Relaxed crystal structures

Sc2CuGa3 (Pmm2), relaxed in r2SCAN:
{"group": "Pmm2", "cell": {"a": 3.269, "b": 4.245, "c": 7.352}, "sites": [["Sc", "1a", 0, 0, 0], ["Sc", "1b", 0, 0.5, 0.4952], ["Cu", "1c", 0.5, 0, 0.3269], ["Ga", "1c", 0.5, 0, 0.6531], ["Ga", "1d", 0.5, 0.5, 0.1735], ["Ga", "1d", 0.5, 0.5, 0.8334]]}

Sc5Ni2Ga5 (C2/m), relaxed in r2SCAN:
{"group": "C2/m", "cell": {"a": 14.155, "b": 4.259, "c": 8.807, "beta": 128.41}, "sites": [["Sc", "2a", 0, 0, 0], ["Sc", "4i", 0.1395, 0, 0.8343], ["Sc", "4i", 0.1573, 0, 0.4829], ["Ni", "4i", 0.3422, 0, 0.879], ["Ga", "2d", 0, 0.5, 0.5], ["Ga", "4i", 0.2576, 0, 0.2542], ["Ga", "4i", 0.4781, 0, 0.7766]]}

ScNiGa (C2/m), relaxed in r2SCAN:
{"group": "C2/m", "cell": {"a": 9.3, "b": 4.072, "c": 6.379, "beta": 128.79}, "sites": [["Sc", "4i", 0.0566, 0, 0.3113], ["Ni", "4i", 0.343, 0, 0.3047], ["Ga", "4i", 0.3257, 0, 0.898]]}
